Relaxed point defects in TaCu3Se4 (P-43m)

Each is one defect in a periodic cell, named by the atoms that it adds and removes. Nearby atoms may have rearranged, and its site needn't be the most stable one. Unless it was free, the lattice is the bulk crystal's, which may come from another functional.

As in place of one Se atom (AsCu18Se23Ta6, charge +1, atomic moments summing to 1.4 μB), relaxed in HSE06:
48
Lattice="-5.6655 -5.6655 5.6655 -5.6655 5.6655 5.6655 -5.6655 0 -11.3309" pbc="T T T"
Cu -5.634 -0.015 -8.499
Se -9.916 -1.407 -7.064
Se -7.063 1.382 -7.097
Cu -11.308 -2.841 -5.676
Ta -11.318 0.002 -5.658
Cu -8.485 -0.005 -5.659
Ta -5.655 0.009 -5.66
Cu -11.32 2.819 -5.648
As -9.918 -4.276 -4.271
Se -12.716 -1.421 -4.271
Se -7.054 -1.395 -4.259
Se -9.909 1.398 -4.253
Cu -11.308 -0.017 -2.829
Cu -5.656 0.018 -2.83
Se -9.919 -1.403 -1.393
Se -4.264 -1.399 -1.411
Se -12.744 1.388 -1.418
Se -7.069 1.407 -1.404
Se -9.904 4.278 -1.406
Cu -8.492 -5.643 0.009
Cu -11.355 -2.824 -0.017
Cu -5.643 -2.833 0.011
Cu -14.152 -0.022 -0.019
Ta -11.323 0.008 0.003
Cu -8.497 0.009 0.002
Ta -5.675 -0.005 0.001
Cu -2.864 0.006 -0.007
Cu -11.344 2.84 -0.021
Cu -5.657 2.832 0.005
Se -9.933 -4.236 1.398
Se -12.742 -1.384 1.413
Se -7.08 -1.41 1.401
Se -1.424 -1.406 1.4
Se -9.925 1.425 1.39
Se -4.268 1.392 1.415
Se -7.075 4.268 1.4
Cu -11.32 0.028 2.832
Cu -5.683 -0.014 2.832
Se -7.096 -4.26 4.245
Se -9.927 -1.402 4.249
Se -4.279 4.265 4.244
Se -12.726 1.416 4.266
Se -7.057 1.402 4.274
Ta -5.716 5.638 5.629
Ta -11.327 -0.001 5.661
Cu -8.496 -0.01 5.651
Se -9.906 1.391 7.067
Cu -11.346 0.018 8.472

As in place of one Se atom (AsCu18Se23Ta6, atomic moments summing to 0.7 μB), loosely relaxed in HSE06:
48
Lattice="-5.6655 -5.6655 5.6655 -5.6655 5.6655 5.6655 -5.6655 0 -11.3309" pbc="T T T"
Cu -5.682 0.099 -8.515
Se -9.892 4.228 -7.099
Se -9.929 -1.427 -7.034
Se -7.112 1.411 -7.049
Ta -11.335 0.008 -5.653
Ta -5.677 0.014 -5.665
Cu -11.351 -2.832 -5.617
Cu -8.504 -0.006 -5.638
As -9.872 -4.27 -4.257
Se -7.057 -1.416 -4.268
Se -9.922 1.41 -4.258
Se -4.268 1.411 -4.265
Se -12.719 4.253 -4.254
Cu -11.31 0.003 -2.831
Cu -5.66 -0.008 -2.835
Se -9.935 4.32 -1.454
Se -9.922 -1.409 -1.405
Se -4.254 -1.406 -1.409
Se -12.73 1.397 -1.423
Se -7.059 1.4 -1.407
Cu -8.505 -5.659 -0.007
Cu -11.352 -2.822 -0.002
Cu -5.652 -2.839 -0.001
Cu -14.178 0.04 0.001
Ta -11.327 0.002 -0.011
Cu -8.494 -0.001 -0.008
Ta -5.662 -0.009 -0.001
Cu -2.827 -0.011 0.002
Cu -11.322 2.845 -0.046
Cu -5.652 2.825 0.012
Se -12.748 -1.38 1.397
Se -7.071 -1.412 1.398
Se -9.925 1.413 1.383
Se -4.254 1.383 1.414
Se -7.082 4.259 1.396
Cu -11.326 0.007 2.825
Cu -5.665 -0.024 2.835
Se -7.064 1.395 4.249
Se -7.046 -4.284 4.267
Se -9.929 -1.405 4.253
Se -12.732 1.403 4.258
Cu -8.506 0.012 5.643
Cu -5.662 2.828 5.64
Ta -5.644 5.621 5.645
Ta -11.337 -0.006 5.662
Se -7.091 -1.38 7.08
Se -9.923 1.391 7.068
Cu -11.323 -0.032 8.485

As in place of one Se atom (AsCu18Se23Ta6, charge -1), loosely relaxed in HSE06:
48
Lattice="-5.6655 -5.6655 5.6655 -5.6655 5.6655 5.6655 -5.6655 0 -11.3309" pbc="T T T"
Se -7.074 -1.399 -9.909
Cu -5.611 0.04 -8.516
Se -7.065 1.398 -7.076
Cu -8.5 0.016 -5.666
Ta -5.673 -0.01 -5.676
Ta -11.308 -5.635 -5.643
Cu -11.298 -2.839 -5.638
As -9.907 -4.237 -4.254
Se -12.73 -1.384 -4.263
Se -7.08 -1.411 -4.272
Se -9.93 1.421 -4.276
Se -4.262 1.392 -4.264
Cu -11.318 0.019 -2.836
Cu -5.669 -0.019 -2.841
Se -15.569 -1.404 -1.42
Se -9.929 -1.406 -1.415
Se -4.261 -1.41 -1.413
Se -12.734 1.397 -1.403
Se -7.064 1.395 -1.412
Se -9.926 4.26 -1.408
Cu -11.338 -2.839 -0.005
Cu -5.658 -2.843 -0.004
Cu -14.177 0.035 0.039
Ta -11.339 -0.011 -0.006
Cu -8.499 -0.006 -0.009
Ta -5.659 -0.01 -0.007
Cu -2.819 -0.01 -0.024
Cu -11.33 2.826 -0.012
Cu -5.658 2.823 0.004
Cu -8.501 5.655 -0.003
Se -12.735 -1.408 1.403
Se -7.067 -1.408 1.396
Se -9.925 1.393 1.401
Se -4.254 1.388 1.391
Se -7.073 4.252 1.401
Cu -11.328 -0.017 2.83
Cu -5.668 0.002 2.824
Se -7.083 -4.237 4.243
Se -7.08 1.405 4.244
Se -9.923 -1.407 4.264
Se -4.262 -1.387 4.257
Se -12.733 1.387 4.259
Cu -5.681 2.855 5.643
Ta -11.335 -0.009 5.67
Cu -8.502 0.009 5.66
Ta -5.671 0.009 5.659
Se -9.936 1.391 7.072
Cu -11.351 -0.012 8.509
